Relaxed point defects in Rb4YSc3S8 (R-3m)

Each is one defect in a periodic cell, named by the atoms that it adds and removes. Nearby atoms may have rearranged, and its site needn't be the most stable one. Unless it was free, the lattice is the bulk crystal's, which may come from another functional.

Y in place of one S atom (Rb16S31Sc12Y5, charge +3, atomic moments summing to 1.3 μB), loosely relaxed in r2SCAN:
64
Lattice="-7.8139 -4.5114 7.6062 0 9.0227 7.6062 -7.8139 4.5114 -7.6062" pbc="T T T"
S -7.805 6.825 -5.462
S -9.579 3.607 -4.844
S -6.049 3.605 -4.845
Y -7.818 5.401 -3.38
Rb -9.663 3.514 -0.164
Rb -5.968 3.514 -0.166
Rb -13.64 3.363 0.008
Rb -1.985 3.36 0.01
Rb -5.832 10.108 0.007
Rb -7.815 13.432 0.044
Rb -7.814 6.827 0.183
S -11.376 2.394 2.227
S -4.254 2.397 2.225
S -7.815 2.227 2.34
S -9.708 -1.132 2.406
S -5.92 -1.131 2.405
S -2.06 5.65 2.427
S -13.566 5.652 2.426
S -9.813 5.707 2.387
S -5.817 5.708 2.387
S -11.713 8.95 2.425
S -3.914 8.949 2.425
S -7.814 9.024 2.44
Sc -12.834 1.225 3.677
Sc -2.802 1.223 3.675
Sc -9.559 1.106 3.783
Sc -6.072 1.107 3.783
Y -7.815 4.531 3.844
Sc -11.606 4.596 3.761
Sc -4.023 4.595 3.759
Sc -13.688 7.865 3.827
Sc -1.94 7.865 3.828
Sc -9.797 7.859 3.859
Sc -5.83 7.859 3.859
Sc -7.813 10.986 3.929
Y -11.782 11.216 3.865
Y -3.847 11.216 3.865
S -7.815 -0.043 5.2
S -13.751 3.017 5.159
S -1.876 3.013 5.155
S -9.835 3.345 5.205
S -5.794 3.345 5.204
S -11.718 6.715 5.216
S -3.91 6.713 5.216
S -7.814 6.843 5.23
S -11.467 0.054 5.267
S -4.163 0.054 5.267
S -9.744 10.056 5.288
S -5.885 10.055 5.288
Rb -7.814 2.204 7.623
Rb -11.687 2.279 7.626
Rb -3.941 2.282 7.625
Rb -9.726 5.605 7.634
Rb -5.902 5.606 7.634
Rb -1.981 5.596 7.611
Rb -11.758 8.95 7.64
Rb -7.815 8.99 7.647
Rb -3.872 8.951 7.638
S -7.814 4.453 10.059
Y -7.812 0.014 11.334
Sc -7.814 6.691 11.413
S -7.814 2.248 12.853
S -9.688 5.546 12.865
S -5.94 5.547 12.866

Y in place of one S atom (Rb16S31Sc12Y5, charge +5), loosely relaxed in r2SCAN:
64
Lattice="-7.8139 -4.5114 7.6062 0 9.0227 7.6062 -7.8139 4.5114 -7.6062" pbc="T T T"
S -9.713 3.47 -5.145
S -7.408 6.754 -4.755
Sc -6.368 4.716 -3.907
S -8.004 4.258 -2.302
Rb -7.581 6.781 -0.158
Rb -7.877 0.028 0.04
Rb -2.005 3.346 0.041
Rb -9.75 3.503 0.039
Rb -0.061 0.083 0.066
Rb -5.847 3.29 0.066
Rb -3.862 6.74 0.12
S -11.437 2.056 2.043
S -9.488 5.983 2.177
S -6.024 11.988 2.194
S -9.74 -1.14 2.444
S -7.809 2.22 2.444
S -5.763 5.659 2.399
S -2.062 5.696 2.375
S -3.877 8.915 2.398
S -7.758 8.988 2.37
S -5.99 -1.056 2.458
S -3.889 2.244 2.501
S -11.773 8.923 2.456
S -13.468 5.278 2.824
Sc -9.65 1.037 3.662
Sc -11.189 5.427 3.678
Y -3.964 -2.23 3.813
Y -7.727 4.569 3.797
Sc -9.61 8.124 3.82
Sc -7.939 11.027 3.83
Y -3.916 11.152 3.801
Sc -7.836 -2.238 3.851
Sc -5.897 1.132 3.851
Sc -2.139 1.064 3.943
Y -12.682 2.804 3.924
Sc -3.984 4.496 3.881
Y -0.317 4.687 3.869
Sc -5.82 7.867 3.862
Sc -1.986 7.958 3.883
S -10.283 3.521 5.036
S -12.081 0.361 5.058
S -7.919 0.05 5.249
S -3.895 6.753 5.208
S -7.815 6.855 5.231
S -5.94 10.096 5.237
S -3.988 0.074 5.297
S -2.034 3.326 5.315
S -5.851 3.371 5.272
S -11.618 7.051 5.289
S -9.763 10.139 5.277
Rb -13.576 5.429 7.46
Rb -5.903 -1.117 7.603
Rb -7.806 2.3 7.649
Rb -11.825 8.904 7.632
Rb -4.019 2.27 7.662
Rb -9.697 5.661 7.659
Rb -5.865 5.704 7.659
Rb -1.998 5.664 7.69
Rb -3.967 8.983 7.663
S -7.804 4.493 10.1
Sc -5.909 3.572 11.545
S -7.803 2.343 12.917
S -9.752 5.622 12.882
S -5.97 5.662 12.902

Y in place of one S atom (Rb16S31Sc12Y5, charge -1), loosely relaxed in r2SCAN:
64
Lattice="-7.8139 -4.5114 7.6062 0 9.0227 7.6062 -7.8139 4.5114 -7.6062" pbc="T T T"
S -5.953 3.214 -5.35
S -9.758 3.413 -5.248
S -7.891 6.683 -5.241
Sc -6.109 5.275 -3.991
Y -3.928 2.259 -3.803
S -7.929 4.426 -2.417
Rb -7.841 0.006 -0.005
Rb -3.94 0.01 0.007
Rb -11.754 0.071 0.02
Rb -9.849 3.373 0.021
Rb -5.921 3.419 -0.027
Rb -2.003 3.393 0.002
Rb -7.767 6.767 -0.036
Rb -9.738 10.131 -0.007
Rb -3.719 6.671 0.352
S -13.656 5.794 2.321
S -9.692 5.794 2.26
S -9.734 -1.08 2.369
S -5.959 -1.063 2.4
S -7.835 2.195 2.365
S -3.953 2.275 2.418
S -5.777 5.664 2.404
S -3.893 8.946 2.408
S -11.733 9.006 2.352
S -7.801 9.014 2.388
S -11.868 2.356 2.541
S -1.93 5.643 2.471
Sc -11.585 4.91 3.613
Sc -7.843 -2.245 3.802
Y -3.94 -2.241 3.804
Sc -9.702 1.097 3.806
Sc -2.003 1.113 3.791
Sc -5.878 1.157 3.798
Y -15.557 4.491 3.845
Y -7.823 4.538 3.789
Sc -3.905 4.509 3.848
Sc -5.881 7.913 3.829
Sc -1.944 7.904 3.845
Sc -9.754 7.959 3.778
Sc -7.867 11.213 3.784
Y -12.476 2.721 5.098
S -7.854 0.028 5.225
S -11.821 0.094 5.164
S -3.959 0.089 5.226
S -1.993 3.327 5.217
S -9.866 3.411 5.164
S -5.818 3.363 5.234
S -7.819 6.845 5.236
S -3.91 6.768 5.219
S -11.721 6.901 5.196
S -9.743 10.13 5.227
S -5.939 10.11 5.238
Rb -5.91 -1.093 7.634
Rb -7.838 2.321 7.602
Rb -3.896 2.308 7.58
Rb -13.66 5.593 7.553
Rb -9.831 5.668 7.579
Rb -5.887 5.665 7.614
Rb -0.037 9.003 7.588
S -7.854 4.559 10.019
Sc -5.868 3.442 11.39
S -7.789 2.336 12.837
S -9.724 5.621 12.843
S -5.962 5.647 12.838

Y in place of one S atom (Rb16S31Sc12Y5, charge +2, atomic moments summing to 0.5 μB), loosely relaxed in r2SCAN:
64
Lattice="-7.8139 -4.5114 7.6062 0 9.0227 7.6062 -7.8139 4.5114 -7.6062" pbc="T T T"
S -5.786 3.383 -5.459
S -9.528 3.445 -4.882
S -7.753 6.514 -4.861
Y -7.069 4.059 -3.366
Rb -7.755 6.636 -0.153
Rb -9.629 3.391 -0.142
Rb -11.715 0.046 0.011
Rb -3.94 -0.003 0.016
Rb -1.964 3.415 0.019
Rb -5.897 10.145 0.016
Rb -0.083 0.049 0.057
Rb -5.797 3.352 0.147
S -11.436 2.467 2.234
S -7.853 8.663 2.218
S -9.795 5.652 2.332
S -9.689 -1.054 2.415
S -5.921 -1.083 2.416
S -7.774 2.18 2.391
S -3.941 2.273 2.422
S -5.774 5.644 2.387
S -13.656 5.687 2.404
S -2.021 5.671 2.421
S -3.934 8.932 2.418
S -11.753 8.977 2.401
Sc -13.2 1.761 3.704
Sc -8.155 10.535 3.689
Sc -7.841 -2.25 3.83
Sc -9.682 1.167 3.769
Y -7.802 4.507 3.834
Sc -11.639 4.675 3.779
Sc -9.875 7.737 3.774
Sc -5.853 7.801 3.757
Sc -1.971 7.918 3.828
Y -3.992 -2.266 3.869
Sc -5.903 1.12 3.857
Sc -2.217 1.274 3.903
Sc -3.923 4.557 3.858
Y -0.033 4.582 3.875
S -6.093 10.335 5.149
S -7.856 0.022 5.22
S -11.955 0.112 5.17
S -5.801 3.35 5.231
S -9.831 3.354 5.211
S -11.758 6.786 5.189
S -7.817 6.848 5.205
S -3.952 6.795 5.215
S -3.982 0.064 5.304
S -2.055 3.411 5.3
S -13.517 3.572 5.28
S -9.861 9.918 5.28
Rb -11.682 2.277 7.623
Rb -7.824 2.306 7.628
Rb -3.942 2.27 7.649
Rb -5.91 5.624 7.628
Rb -9.813 5.671 7.613
Rb -1.992 5.71 7.645
Rb -7.803 8.988 7.619
Rb -5.945 -1.143 7.653
S -7.862 4.538 10.053
Y -11.717 6.776 11.339
Sc -5.921 3.415 11.412
S -9.768 5.64 12.849
S -7.85 2.376 12.866
S -5.983 5.605 12.867

Y in place of one S atom (Rb16S31Sc12Y5, charge +4, atomic moments summing to 0.8 μB), loosely relaxed in r2SCAN:
64
Lattice="-7.8139 -4.5114 7.6062 0 9.0227 7.6062 -7.8139 4.5114 -7.6062" pbc="T T T"
S -7.809 6.886 -5.516
S -9.547 3.624 -4.745
S -6.082 3.624 -4.744
Y -7.815 5.489 -3.515
S -9.641 7.452 -2.435
S -5.987 7.453 -2.433
Rb -9.664 3.545 -0.148
Rb -5.966 3.546 -0.15
Rb -13.633 3.375 -0.002
Rb -1.993 3.373 0
Rb -7.814 13.42 0.054
Rb -7.814 6.825 0.188
S -11.365 2.407 2.208
S -4.264 2.408 2.207
S -7.814 2.233 2.32
S -9.717 -1.133 2.413
S -5.912 -1.132 2.412
S -13.561 5.642 2.446
S -2.066 5.642 2.446
S -9.804 5.722 2.376
S -5.825 5.722 2.377
S -11.707 8.952 2.439
S -7.814 8.971 2.389
S -3.92 8.952 2.439
Sc -12.787 1.233 3.687
Sc -2.844 1.232 3.687
Sc -11.576 4.609 3.739
Sc -4.053 4.609 3.738
Sc -9.545 1.104 3.779
Sc -6.084 1.104 3.779
Y -7.814 4.526 3.849
Sc -13.686 7.869 3.833
Sc -1.942 7.869 3.833
Sc -7.814 10.883 3.817
Sc -9.81 7.848 3.869
Sc -5.818 7.848 3.869
Y -11.8 11.21 3.886
Y -3.829 11.21 3.886
S -7.815 -0.043 5.196
S -9.841 3.347 5.195
S -5.788 3.346 5.195
S -11.707 6.713 5.216
S -3.922 6.713 5.216
S -7.815 6.847 5.223
S -11.451 0.052 5.282
S -4.178 0.052 5.282
S -9.695 10.09 5.285
S -5.934 10.089 5.284
Rb -7.815 2.196 7.628
Rb -11.662 2.295 7.632
Rb -3.966 2.297 7.631
Rb -13.626 5.565 7.584
Rb -9.717 5.6 7.642
Rb -5.912 5.6 7.642
Rb -2.003 5.565 7.582
Rb -11.746 8.949 7.633
Rb -3.884 8.95 7.632
Rb -7.815 8.957 7.66
S -7.814 4.448 10.069
Y -7.814 0.042 11.352
Sc -7.814 6.686 11.416
S -7.814 2.253 12.869
S -9.68 5.541 12.88
S -5.948 5.541 12.881

Y in place of one Rb atom (Rb15S32Sc12Y5, charge +2), relaxed in r2SCAN:
64
Lattice="-7.8139 -4.5114 7.6062 0 9.0227 7.6062 -7.8139 4.5114 -7.6062" pbc="T T T"
S -9.645 3.458 -5.567
S -5.986 3.459 -5.573
S -7.814 6.62 -5.573
Y -11.711 2.259 -3.81
S -7.813 4.509 -2.645
Rb -9.709 3.418 -0.066
Rb -5.918 3.418 -0.066
Rb -7.814 6.697 -0.067
Rb -11.475 0 -0.002
Rb -4.149 0.001 -0.003
Rb -13.548 3.599 -0.001
Rb -2.079 3.597 -0.001
Rb -3.907 6.766 -0.003
Rb -9.886 9.94 0
Rb -5.741 9.94 0
S -7.814 2.177 2.378
S -11.679 2.28 2.368
S -3.948 2.28 2.368
S -9.835 5.681 2.379
S -5.791 5.679 2.379
S -7.813 8.972 2.369
S -9.655 -1.154 2.487
S -5.97 -1.154 2.489
S -13.644 5.752 2.49
S -1.984 5.753 2.487
S -11.802 8.939 2.488
S -3.827 8.938 2.488
Sc -13.663 1.134 3.64
Sc -1.964 1.136 3.642
Sc -7.815 11.267 3.638
Sc -9.756 1.149 3.802
Sc -5.873 1.149 3.803
Sc -11.696 4.51 3.802
Y -7.814 4.511 3.801
Sc -3.93 4.511 3.801
Y -0.002 4.497 3.791
Sc -9.757 7.876 3.804
Sc -5.873 7.875 3.803
Sc -7.815 -2.236 3.955
Sc -13.66 7.887 3.959
Sc -1.968 7.885 3.957
S -11.803 0.084 5.113
S -3.826 0.085 5.114
S -13.643 3.272 5.115
S -1.985 3.27 5.117
S -9.652 10.179 5.116
S -5.973 10.179 5.113
S -7.814 0.048 5.236
S -9.835 3.344 5.226
S -5.791 3.346 5.225
S -11.68 6.74 5.236
S -3.947 6.741 5.236
S -7.815 6.845 5.226
Rb -3.907 2.257 7.605
Rb -7.813 9.022 7.604
Rb -7.813 2.327 7.669
Rb -9.707 5.605 7.67
Rb -5.92 5.606 7.67
S -7.812 4.512 10.251
Y -11.721 6.767 11.405
S -7.814 2.411 13.177
S -9.632 5.565 13.178
S -5.998 5.563 13.183
Y -7.809 4.504 15.177

Y in place of one Rb atom (Rb15S32Sc12Y5, charge +1, atomic moments summing to 0.6 μB), relaxed in r2SCAN:
64
Lattice="-7.8139 -4.5114 7.6062 0 9.0227 7.6062 -7.8139 4.5114 -7.6062" pbc="T T T"
S -9.656 3.45 -5.534
S -5.973 3.453 -5.537
S -7.813 6.625 -5.546
S -7.814 4.508 -2.625
Rb -9.709 3.405 -0.066
Rb -5.918 3.405 -0.067
Rb -7.814 6.699 -0.062
Rb -11.521 0.001 0.001
Rb -7.813 0.002 -0.002
Rb -4.105 0.001 0.001
Rb -2.062 3.563 -0.005
S -7.813 2.181 2.378
S -11.68 2.285 2.371
S -3.948 2.286 2.371
S -9.836 5.679 2.377
S -5.791 5.678 2.378
S -7.814 8.973 2.364
S -9.659 -1.139 2.469
S -5.968 -1.139 2.467
S -13.641 5.744 2.48
S -1.985 5.745 2.478
S -11.796 8.943 2.474
S -3.83 8.941 2.472
Sc -13.663 1.116 3.642
Sc -1.965 1.117 3.642
Sc -7.814 11.276 3.629
Y -11.725 -2.252 3.796
Y -3.899 -2.248 3.794
Sc -9.759 1.133 3.793
Sc -5.868 1.132 3.794
Sc -11.699 4.512 3.804
Y -7.814 4.512 3.801
Sc -3.927 4.512 3.804
Sc -9.759 7.89 3.809
Sc -5.869 7.891 3.809
Sc -7.812 -2.252 3.977
Sc -13.665 7.898 3.959
Sc -1.962 7.897 3.957
S -11.793 0.081 5.133
S -3.834 0.083 5.136
S -13.646 3.276 5.121
S -1.982 3.275 5.121
S -9.662 10.162 5.135
S -5.966 10.163 5.134
S -7.814 0.052 5.24
S -9.834 3.344 5.226
S -5.794 3.344 5.225
S -11.68 6.74 5.234
S -3.947 6.741 5.233
S -7.813 6.842 5.225
Rb -5.751 -0.946 7.602
Rb -11.721 2.256 7.604
Rb -3.907 2.258 7.605
Rb -13.562 5.455 7.609
Rb -2.065 5.454 7.608
Rb -7.813 2.324 7.667
Rb -9.711 5.618 7.669
Rb -5.915 5.617 7.67
S -7.813 4.518 10.23
Y -7.814 -0.009 11.396
S -9.663 5.569 13.133
S -5.966 5.568 13.137
S -7.815 2.409 13.166
Y -7.811 4.518 15.165

Sc in place of one S atom (Rb16S31Sc13Y4, charge +1, atomic moments summing to 1.5 μB), loosely relaxed in r2SCAN:
64
Lattice="-7.8139 -4.5114 7.6062 0 9.0227 7.6062 -7.8139 4.5114 -7.6062" pbc="T T T"
S -5.952 3.238 -5.339
S -7.919 6.708 -5.261
S -9.75 3.42 -5.226
Sc -6.197 5.345 -4.044
S -7.915 4.443 -2.441
Rb -7.707 6.771 -0.072
Rb -7.839 0.017 0.006
Rb -3.944 0.006 0.015
Rb -11.759 0.07 0.009
Rb -9.845 3.388 0.016
Rb -5.938 3.385 0.008
Rb -2.015 3.387 0.003
Rb -9.744 10.145 0.006
Rb -3.75 6.67 0.358
S -13.681 5.78 2.34
S -9.687 5.799 2.265
S -9.749 -1.078 2.388
S -5.969 -1.058 2.404
S -7.862 2.209 2.398
S -3.957 2.274 2.432
S -5.784 5.663 2.436
S -3.895 8.94 2.43
S -11.732 8.999 2.374
S -7.795 9.016 2.404
S -11.874 2.351 2.519
S -1.921 5.615 2.506
Sc -11.639 4.949 3.553
Sc -7.835 -2.246 3.807
Y -3.948 -2.227 3.796
Sc -9.713 1.062 3.786
Sc -5.89 1.148 3.812
Sc -2.04 1.121 3.796
Y -7.813 4.546 3.806
Sc -5.86 7.905 3.844
Sc -9.739 7.983 3.782
Sc -7.871 11.206 3.784
Y -3.93 11.261 3.809
Y -15.537 4.469 3.874
Sc -3.89 4.501 3.865
Sc -1.938 7.897 3.867
Sc -12.209 2.564 4.976
S -7.864 0.021 5.219
S -11.835 0.092 5.207
S -3.959 0.092 5.227
S -1.978 3.326 5.234
S -5.828 3.364 5.234
S -9.912 3.462 5.245
S -3.902 6.765 5.221
S -11.716 6.898 5.159
S -7.828 6.861 5.225
S -9.729 10.133 5.218
S -5.951 10.116 5.228
Rb -13.626 5.55 7.529
Rb -5.92 -1.087 7.609
Rb -7.852 2.309 7.603
Rb -3.908 2.322 7.571
Rb -9.805 5.717 7.616
Rb -5.888 5.671 7.62
Rb -0.051 8.999 7.575
S -7.857 4.548 10.032
Sc -5.889 3.474 11.396
S -7.777 2.319 12.832
S -9.731 5.618 12.841
S -5.962 5.646 12.836

Sc in place of one S atom (Rb16S31Sc13Y4, charge +3), loosely relaxed in r2SCAN:
64
Lattice="-7.8139 -4.5114 7.6062 0 9.0227 7.6062 -7.8139 4.5114 -7.6062" pbc="T T T"
S -5.972 3.285 -5.326
S -7.916 6.7 -5.259
S -9.751 3.421 -5.212
Sc -6.3 5.323 -4.041
S -7.923 4.446 -2.427
Rb -7.72 6.786 -0.062
Rb -7.826 0.011 -0.005
Rb -3.95 0 0.018
Rb -11.772 0.069 0
Rb -5.943 3.348 0.028
Rb -9.852 3.396 -0.001
Rb -2.016 3.368 0.017
Rb -9.765 10.155 0.009
Rb -3.794 6.706 0.37
S -9.731 5.786 2.283
S -9.755 -1.08 2.392
S -5.982 -1.056 2.418
S -7.848 2.226 2.394
S -3.953 2.279 2.435
S -5.785 5.679 2.414
S -13.667 5.771 2.35
S -3.905 8.943 2.413
S -11.741 8.993 2.392
S -7.803 9.019 2.397
S -1.949 5.636 2.478
S -11.888 2.355 2.568
Sc -11.667 5.051 3.563
Sc -9.506 0.979 3.712
Y -3.957 -2.226 3.79
Sc -5.832 1.147 3.822
Sc -2.075 1.116 3.798
Y -15.6 4.498 3.828
Y -7.753 4.591 3.796
Sc -5.864 7.901 3.847
Sc -9.736 8.018 3.787
Sc -7.904 11.192 3.785
Y -3.941 11.192 3.797
Sc -3.897 4.512 3.867
Sc -1.947 7.893 3.87
Sc -11.993 2.416 4.896
S -7.834 0.01 5.227
S -3.959 0.093 5.243
S -1.97 3.332 5.216
S -5.835 3.365 5.23
S -3.902 6.769 5.21
S -11.72 6.899 5.177
S -7.837 6.869 5.216
S -9.739 10.135 5.228
S -5.957 10.124 5.216
S -11.869 0.077 5.253
S -9.902 3.468 5.251
Rb -13.643 5.557 7.542
Rb -5.918 -1.095 7.603
Rb -7.827 2.32 7.616
Rb -3.912 2.351 7.559
Rb -9.774 5.734 7.63
Rb -5.878 5.679 7.622
Rb -0.088 8.983 7.56
S -7.857 4.543 10.038
Sc -5.907 3.503 11.404
Sc -7.814 6.734 11.427
S -7.778 2.301 12.815
S -9.738 5.632 12.836
S -5.964 5.644 12.852

Sc in place of one S atom (Rb16S31Sc13Y4, charge +5), loosely relaxed in r2SCAN:
64
Lattice="-7.8139 -4.5114 7.6062 0 9.0227 7.6062 -7.8139 4.5114 -7.6062" pbc="T T T"
S -5.855 3.328 -5.344
S -9.64 3.383 -5.25
S -7.719 6.646 -5.026
Sc -5.761 5.158 -3.85
Sc -7.772 6.781 -2.601
S -7.711 4.409 -2.343
Rb -11.619 0.037 -0.036
Rb -5.754 3.325 -0.005
Rb -13.596 3.383 -0.026
Rb -9.747 3.369 0.005
Rb -7.809 6.783 0.376
S -3.91 2.276 2.338
S -13.444 5.729 2.309
S -2.043 5.728 2.261
S -3.874 8.922 2.321
S -9.621 -1.057 2.363
S -5.857 -1.083 2.381
S -7.787 2.158 2.363
S -9.831 5.69 2.393
S -5.777 5.666 2.356
S -11.641 8.956 2.377
S -7.775 9.03 2.408
Sc -2.259 0.975 3.55
Sc -3.967 4.613 3.73
Sc -5.821 1.125 3.754
Y -7.789 4.494 3.812
Sc -5.798 7.884 3.818
Sc -9.691 7.953 3.828
Sc -7.784 11.099 3.774
Y -11.695 11.245 3.77
Sc -9.414 0.962 3.89
Sc -11.616 4.876 3.907
S -9.934 3.273 5.003
S -11.615 0.091 5.058
S -13.51 3.371 5.075
S -3.851 6.762 5.125
S -7.666 -0.042 5.244
S -3.861 0.081 5.199
S -5.732 3.356 5.151
S -1.967 3.428 5.152
S -7.774 6.833 5.184
S -11.675 6.885 5.249
S -9.635 10.142 5.225
S -5.859 10.126 5.156
Rb -11.716 2.246 7.526
Rb -3.847 2.344 7.546
Rb -7.79 2.373 7.508
Rb -13.664 5.597 7.549
Rb -3.883 8.979 7.526
Rb -7.794 -4.471 7.569
Rb -9.72 -1.156 7.568
Rb -9.689 5.614 7.586
Rb -5.791 5.661 7.573
Rb -1.916 5.693 7.567
Rb -7.703 8.99 7.573
S -7.746 4.529 9.986
Y -7.772 0.413 11.137
Y -11.599 6.671 11.338
Sc -7.715 6.723 11.349
Sc -9.751 3.446 11.354
Sc -5.806 3.53 11.365
S -7.757 2.4 12.774
S -9.638 5.605 12.779
S -5.864 5.627 12.838

Sc in place of one S atom (Rb16S31Sc13Y4, charge -1), loosely relaxed in r2SCAN:
64
Lattice="-7.8139 -4.5114 7.6062 0 9.0227 7.6062 -7.8139 4.5114 -7.6062" pbc="T T T"
Rb -7.815 4.51 -7.571
S -9.65 3.46 -5.064
S -5.97 3.46 -5.074
S -7.81 6.541 -4.988
Y -11.715 2.258 -3.751
Y -3.913 2.259 -3.751
Y -7.814 9.03 -3.75
Sc -7.803 4.262 -3.448
Rb -9.712 3.397 -0.051
Rb -7.813 6.68 -0.106
Rb -5.915 3.4 -0.046
S -7.816 8.799 2.246
S -11.57 2.335 2.315
S -4.061 2.331 2.317
S -9.821 5.658 2.347
S -5.804 5.659 2.347
S -9.705 -1.103 2.416
S -5.924 -1.103 2.416
S -7.815 2.174 2.368
S -13.636 5.688 2.393
S -1.995 5.688 2.393
S -11.749 8.976 2.392
S -3.881 8.977 2.396
Sc -7.816 10.742 3.749
Sc -7.815 -2.261 3.823
Sc -9.71 1.144 3.803
Sc -5.921 1.143 3.802
Sc -13.323 1.418 3.808
Sc -2.298 1.416 3.801
Y -7.814 4.527 3.786
Sc -11.674 4.595 3.801
Sc -3.955 4.594 3.802
Sc -9.778 7.846 3.796
Sc -5.855 7.845 3.798
Sc -13.671 7.909 3.82
Sc -1.957 7.908 3.82
S -7.815 -0.001 5.223
S -9.811 3.361 5.225
S -5.817 3.36 5.225
S -11.726 6.78 5.216
S -7.816 6.813 5.224
S -3.906 6.779 5.215
S -11.652 0.099 5.267
S -3.975 0.099 5.265
S -13.545 3.485 5.266
S -2.085 3.482 5.264
S -9.761 9.998 5.259
S -5.87 10.001 5.259
Rb -11.713 2.285 7.632
Rb -7.815 2.284 7.615
Rb -3.915 2.282 7.631
Rb -9.763 5.653 7.608
Rb -5.869 5.65 7.608
Rb -11.737 8.988 7.644
Rb -7.816 8.995 7.619
Rb -3.891 8.984 7.644
Rb -9.73 -1.134 7.654
Rb -5.899 -1.134 7.654
Rb -13.657 5.696 7.651
Rb -1.973 5.694 7.65
S -7.816 4.526 10.044
S -7.815 2.338 12.852
S -9.706 5.604 12.876
S -5.925 5.606 12.876

Sc in place of one S atom (Rb16S31Sc13Y4, charge +2, atomic moments summing to 0.8 μB), loosely relaxed in r2SCAN:
64
Lattice="-7.8139 -4.5114 7.6062 0 9.0227 7.6062 -7.8139 4.5114 -7.6062" pbc="T T T"
S -5.949 3.243 -5.34
S -7.922 6.715 -5.266
S -9.745 3.422 -5.221
Sc -6.229 5.343 -4.073
S -7.906 4.453 -2.449
Rb -7.7 6.778 -0.069
Rb -7.833 0.015 -0.002
Rb -3.944 0.004 0.019
Rb -11.762 0.074 0.003
Rb -9.847 3.389 0.004
Rb -5.934 3.378 0.01
Rb -2.019 3.386 0.003
Rb -9.754 10.146 0.013
Rb -3.747 6.676 0.378
S -13.684 5.767 2.342
S -9.684 5.791 2.268
S -9.757 -1.065 2.396
S -5.975 -1.058 2.41
S -7.859 2.219 2.395
S -3.955 2.28 2.432
S -5.781 5.665 2.436
S -3.894 8.946 2.431
S -11.739 8.99 2.383
S -7.794 9.015 2.405
S -1.926 5.616 2.506
S -11.867 2.346 2.561
Sc -11.645 4.985 3.527
Sc -9.623 1.048 3.73
Y -3.948 -2.229 3.791
Sc -5.859 1.149 3.815
Sc -2.052 1.121 3.796
Y -7.788 4.566 3.811
Sc -5.86 7.897 3.848
Sc -9.734 7.998 3.783
Sc -7.884 11.205 3.782
Y -3.941 11.231 3.81
Y -15.569 4.481 3.855
Sc -3.89 4.502 3.874
Sc -1.938 7.89 3.877
Sc -12.216 2.547 5.009
S -7.864 0.027 5.206
S -11.841 0.127 5.22
S -3.96 0.09 5.232
S -1.969 3.326 5.234
S -9.932 3.429 5.232
S -5.831 3.36 5.234
S -3.902 6.767 5.221
S -11.717 6.883 5.153
S -7.833 6.862 5.226
S -9.732 10.133 5.222
S -5.95 10.124 5.226
Rb -13.63 5.543 7.535
Rb -5.914 -1.093 7.607
Rb -7.851 2.311 7.607
Rb -3.908 2.328 7.568
Rb -9.801 5.713 7.614
Rb -5.882 5.672 7.623
Rb -0.065 8.992 7.569
S -7.861 4.545 10.036
Sc -5.901 3.48 11.399
Sc -7.827 6.759 11.418
S -7.774 2.306 12.832
S -9.734 5.625 12.835
S -5.965 5.644 12.839

Sc in place of one S atom (Rb16S31Sc13Y4, charge +4, atomic moments summing to 0.7 μB), loosely relaxed in r2SCAN:
64
Lattice="-7.8139 -4.5114 7.6062 0 9.0227 7.6062 -7.8139 4.5114 -7.6062" pbc="T T T"
S -5.856 3.31 -5.345
S -9.65 3.389 -5.253
S -7.765 6.669 -5.054
Sc -5.768 5.244 -3.859
Sc -7.766 6.744 -2.593
S -7.711 4.376 -2.356
Rb -11.627 0.027 -0.024
Rb -5.757 3.338 -0.021
Rb -13.599 3.364 0.001
Rb -9.748 3.366 -0.013
Rb -7.812 6.784 0.375
S -3.928 2.279 2.334
S -13.457 5.739 2.301
S -2.036 5.734 2.264
S -3.871 8.925 2.321
S -9.61 -1.057 2.365
S -5.859 -1.085 2.38
S -7.799 2.156 2.369
S -9.835 5.675 2.39
S -5.773 5.666 2.359
S -11.643 8.962 2.376
S -7.773 9.028 2.416
Sc -2.241 1.002 3.552
Sc -3.949 4.599 3.736
Sc -5.823 1.125 3.756
Y -7.787 4.494 3.808
Sc -5.792 7.889 3.814
Sc -9.694 7.953 3.828
Sc -7.753 11.14 3.765
Y -11.683 11.255 3.773
Sc -9.441 0.965 3.91
Sc -11.631 4.844 3.906
S -9.905 3.293 5.037
S -13.491 3.365 5.029
S -11.59 0.08 5.076
S -3.849 6.763 5.13
S -7.668 -0.041 5.246
S -3.869 0.085 5.197
S -5.737 3.359 5.155
S -1.974 3.445 5.162
S -7.772 6.831 5.185
S -11.676 6.875 5.243
S -9.635 10.133 5.216
S -5.851 10.111 5.165
Rb -11.728 2.247 7.515
Rb -3.846 2.339 7.543
Rb -7.787 2.364 7.515
Rb -13.663 5.581 7.539
Rb -3.874 8.983 7.531
Rb -7.781 -4.474 7.583
Rb -9.723 -1.159 7.572
Rb -9.696 5.62 7.587
Rb -5.788 5.662 7.573
Rb -1.903 5.701 7.57
Rb -7.707 9 7.571
S -7.744 4.532 9.985
Y -7.767 0.374 11.141
Y -11.614 6.696 11.337
Sc -9.754 3.449 11.354
Sc -5.806 3.511 11.366
Sc -7.723 6.722 11.355
S -7.758 2.394 12.766
S -9.638 5.602 12.781
S -5.859 5.622 12.829
